Relaxed surfaces of TmPt3Si2 (Imma)

Miller indices refer to the conventional cell with roughly a = 7.2 Å, b = 9.9 Å, c = 5.5 Å. A slab's termination, or an adsorbate's site, needn't be the most stable one. Unless it was free, the lattice is the bulk crystal's, which may come from another functional.

A (101) slab (36 Pt, 24 Si and 12 Tm atoms), relaxed in r2SCAN with the first 26 atoms held:
72
Lattice="6.7091 0 0 1.0444 13.3776 0 0 0 28.5849" pbc="T T F"
Pt 5.787 4.624 12.078
Pt 6.309 11.313 12.078
Pt 6.283 0.461 12.956
Pt 3.189 3.805 12.956
Pt 6.805 7.15 12.956
Pt 3.711 10.494 12.956
Tm 3.198 0.169 13.051
Tm 3.72 6.858 13.051
Si 5.346 2.632 13.495
Si 1.097 4.908 13.495
Si 5.868 9.321 13.495
Si 1.619 11.597 13.495
Pt 0.988 2.559 14.292
Pt 1.51 9.248 14.292
Si 0.878 0.21 15.09
Si 3.338 2.485 15.09
Si 1.4 6.899 15.09
Si 3.86 9.174 15.09
Tm 5.486 4.949 15.534
Tm 6.009 11.637 15.534
Pt 5.495 1.313 15.629
Pt 2.402 4.657 15.629
Pt 6.017 8.001 15.629
Pt 2.924 11.346 15.629
Pt 2.898 0.494 16.507
Pt 3.42 7.183 16.507
Pt 1.92 8.828 8.437
Si 1.007 0.046 8.643
Tm 6.019 4.428 8.713
Si 1.465 6.515 8.743
Pt 6.133 7.795 8.72
Si 4.229 9.186 8.714
Pt 3.04 11.29 8.708
Pt 5.939 1.538 8.836
Si 3.659 2.368 8.799
Pt 2.239 4.249 8.845
Tm 6.751 10.918 8.784
Pt 3.068 0.309 9.841
Pt 3.711 6.863 9.825
Si 6.681 13.35 10.62
Si 3.73 4.467 10.668
Si 6.068 6.626 10.716
Si 4.31 11.19 10.666
Tm 1.203 2.358 10.804
Tm 1.739 8.985 11.119
Pt 5.179 8.837 11.246
Pt 4.641 2.11 11.277
Pt 1.667 5.641 11.269
Pt 2.145 12.17 11.257
Pt 4.044 3.008 17.308
Pt 0.874 6.325 17.328
Pt 4.549 9.659 17.339
Pt 1.352 12.855 17.316
Tm 1.281 9.511 17.466
Tm 0.772 2.76 17.781
Si 4.955 0.651 17.917
Si 5.419 7.305 17.919
Si 3.661 11.87 17.869
Si 3.048 5.145 17.965
Pt 5.616 4.809 18.744
Pt 6.018 11.632 18.76
Pt 6.445 0.869 19.74
Pt 2.746 3.58 19.749
Si 5.026 2.75 19.786
Tm 2.978 7.578 19.801
Si 1.555 11.981 19.842
Tm 2.665 0.69 19.871
Si 0.968 5.072 19.942
Pt 6.688 7.205 19.877
Si 5.5 9.309 19.871
Pt 3.596 10.701 19.865
Pt 1.1 9.667 20.148

A (101) slab (18 Pt, 12 Si and 6 Tm atoms), relaxed in r2SCAN with the first 12 atoms held:
36
Lattice="6.7091 0 0 -0.5222 6.6888 0 0 0 27.7874" pbc="T T F"
Pt 4.081 0.785 12.078
Si 6.432 0.859 12.876
Si 3.971 3.135 12.876
Tm 1.349 5.085 13.32
Pt 1.879 2.032 13.415
Pt 4.973 5.376 13.415
Pt 5.991 2.85 14.292
Pt 0.3 0.324 15.17
Pt 3.394 3.669 15.17
Tm 3.924 0.616 15.265
Si 1.302 2.566 15.709
Si 5.55 4.842 15.709
Pt -0.216 3.393 8.065
Si 2.11 3.349 8.364
Si -0.441 5.709 8.364
Pt 1.177 1.1 8.909
Pt 4.099 4.604 8.909
Tm 4.125 0.833 8.989
Pt 1.64 5.4 10.213
Pt 2.687 2.857 10.722
Tm 6.325 3.211 10.718
Pt 5.733 6.246 10.722
Si 1.669 0.78 11.254
Si 3.741 5.069 11.254
Pt 1.525 5.276 16.278
Si 1.591 0.643 17.401
Si 3.611 4.98 17.401
Pt 2.35 2.935 17.835
Pt 5.836 5.916 17.835
Tm 5.691 2.526 18.063
Pt 3.786 0.466 18.648
Pt 0.957 1.149 19.634
Pt 4.164 4.388 19.634
Tm 1.253 4.981 19.562
Si 3.065 2.31 20.146
Si 5.158 6.58 20.146

A (110) slab (12 Pt, 8 Si and 4 Tm atoms), relaxed in r2SCAN with the first 10 atoms held:
24
Lattice="5.6357 0 0 2.8178 6.0887 0 0 0 26.1976" pbc="T T F"
Pt 4.227 2.819 11.008
Si 4.621 0.411 11.471
Pt 5.636 5.029 12.156
Tm 1.58 1.767 12.456
Pt 2.818 4.593 12.756
Si 4.621 3.122 13.441
Pt 4.227 0.715 13.904
Si 6.651 4.396 14.367
Pt 2.818 2.925 15.052
Tm 4.056 5.751 15.352
Si 1.709 0.792 7.662
Si 3.623 2.284 8.269
Pt 3.61 4.634 8.301
Pt 5.553 1.197 9.207
Tm 6.381 3.969 9.176
Pt 2.724 0.688 9.973
Si 3.754 5.25 10.528
Pt 5.708 2.359 15.407
Si 3.936 0.976 16.258
Pt 6.846 4.138 17.02
Pt 2.575 0.191 17.914
Pt 5.456 0.167 17.87
Tm 3.948 3.517 17.9
Si 1.166 2.066 18.023

A (121) slab (48 Pt, 32 Si and 16 Tm atoms), relaxed in r2SCAN with the first 34 atoms held:
96
Lattice="6.7091 0 0 3.8032 17.9896 0 0 0 28.472" pbc="T T F"
Tm 1.949 0.221 11.866
Tm 7.205 9.216 11.866
Si 4.457 2.531 12.523
Si 3.004 11.526 12.523
Pt 2.106 3.329 12.589
Pt 7.362 12.324 12.589
Si 6.464 4.127 12.656
Si 5.011 13.122 12.656
Tm 2.263 6.438 13.313
Tm 7.519 15.432 13.313
Pt 6.613 1.796 13.583
Pt 5.887 6.293 13.583
Pt 5.16 10.79 13.583
Pt 4.434 15.288 13.583
Si 4.583 8.438 13.709
Si 9.839 17.433 13.709
Pt 4.016 0.789 14.236
Pt 2.563 9.783 14.236
Si 1.996 2.134 14.763
Si 7.252 11.129 14.763
Pt 7.401 4.279 14.889
Pt 6.674 8.776 14.889
Pt 5.948 13.274 14.889
Pt 5.222 17.771 14.889
Tm 4.316 4.134 15.159
Tm 2.863 13.129 15.159
Si 6.823 6.445 15.816
Si 5.371 15.439 15.816
Pt 4.473 7.243 15.882
Si 2.122 8.041 15.949
Pt 9.729 16.237 15.882
Si 7.378 17.035 15.949
Tm 6.082 1.356 16.606
Tm 4.629 10.351 16.606
Pt 3.176 12.335 7.58
Si 2.333 3.241 8.244
Si 7.661 12.119 8.227
Pt 6.324 14.06 8.627
Pt 7.605 5.062 8.692
Tm 3.478 14.669 8.687
Pt 2.084 0.901 8.835
Tm 4.767 5.395 8.787
Si 7.163 7.425 8.767
Pt 7.201 9.809 8.765
Si 5.961 16.478 8.854
Si 2.717 9.107 9.249
Si 4.312 0.176 9.283
Pt 4.993 8.38 9.397
Pt 10.396 17.475 9.487
Tm 4.966 11.515 9.607
Tm 6.632 2.503 9.936
Pt 3.845 2.528 10.117
Pt 2.827 6.854 10.257
Pt 8.864 11.319 10.31
Pt 8.127 15.872 10.277
Si 7.483 13.512 10.533
Si 2.185 4.549 10.564
Pt 7.016 6.515 11.102
Pt 5.559 15.424 11.072
Si 4.821 7.223 11.493
Pt 2.985 13.798 11.529
Si 10.099 16.224 11.528
Pt 4.392 4.815 11.629
Pt 4.954 0.36 11.657
Pt 3.5 9.286 11.675
Pt 3.079 1.286 16.797
Pt 2.187 5.757 16.843
Pt 8.334 10.212 16.815
Si 6.992 12.338 16.944
Pt 7.397 14.763 16.943
Si 1.758 3.349 16.979
Pt 6.272 4.056 17.37
Pt 4.823 13.138 17.4
Si 4.394 6.023 17.908
Si 9.608 15.049 17.939
Pt 3.752 3.718 18.215
Pt 8.964 12.69 18.195
Pt 8.227 17.242 18.162
Pt 2.734 8.044 18.355
Tm 6.656 8.069 18.536
Tm 5.415 17.047 18.865
Pt 6.695 11.086 18.985
Pt 1.586 2.192 19.075
Si 3.862 1.465 19.223
Si 2.267 10.396 19.189
Pt 4.495 9.671 19.637
Si 4.421 12.084 19.618
Pt 6.087 0.763 19.707
Si 6.125 3.147 19.705
Tm 1.811 5.177 19.685
Pt 5.682 5.51 19.78
Tm 6.904 13.893 19.785
Pt 4.058 14.502 19.845
Si 4.246 7.331 20.228
Si 9.43 16.443 20.245
Pt 7.206 16.227 20.892

A (112) slab (30 Pt, 20 Si and 10 Tm atoms), relaxed in r2SCAN with the first 20 atoms held:
60
Lattice="6.7091 0 0 -3.4114 11.6898 0 0 0 27.4669" pbc="T T F"
Si 3.669 6.118 11.603
Tm -0.418 4.146 11.93
Pt 2.667 3.84 11.953
Si -0.8 8.965 12.161
Pt 1.357 10.255 12.215
Pt -1.24 11.344 12.718
Pt 6.283 0.745 13.22
Si 1.73 2.034 13.274
Tm 1.349 6.853 13.505
Pt -1.736 7.159 13.482
Si 3.971 4.881 13.833
Pt 4.081 2.404 13.985
Si 0.779 11.618 14.136
Pt -0.222 9.339 14.487
Tm 3.402 9.645 14.464
Si -0.277 2.775 14.695
Pt 1.879 4.064 14.749
Pt -0.718 5.154 15.251
Pt 3.394 6.244 15.754
Si -1.159 7.534 15.808
Si 3.97 2.896 8.101
Pt 4.462 0.574 8.435
Pt 1.983 1.635 8.377
Pt -0.083 7.861 8.433
Si 0.052 0.404 8.513
Si -0.312 5.484 8.774
Tm 3.878 7.476 8.783
Pt -0.487 2.912 9.02
Tm -0.935 10.454 9.283
Pt 2.617 10.036 9.412
Si 1.839 3.622 9.609
Pt 4.277 4.717 9.697
Pt 1.749 5.945 10.205
Si 1.098 8.386 10.383
Tm 4.223 1.369 11.013
Pt 1.079 1.665 11.023
Pt -0.751 6.774 10.987
Si -3.204 11.031 11.328
Pt 3.263 8.401 11.614
Pt 5.25 1.009 16.116
Tm 1.809 0.847 16.187
Pt 1.433 8.234 16.402
Si 0.82 10.516 16.491
Si 1.266 5.491 16.642
Pt 0.266 3.215 16.915
Pt -1.492 9.784 16.851
Tm 3.934 3.506 17.137
Si 3.557 8.133 17.383
Pt 2.867 10.82 17.935
Si -0.36 1.395 18.437
Pt 3.536 -0.001 18.533
Tm -0.988 6.191 18.542
Pt 2.028 6.506 18.616
Pt 1.967 2.3 18.888
Si -1.775 10.449 19.209
Tm 1.081 9.085 19.276
Pt -0.907 3.464 19.412
Si 1.288 4.468 19.463
Pt 4.174 8.266 19.584
Si 4.031 2.007 19.822
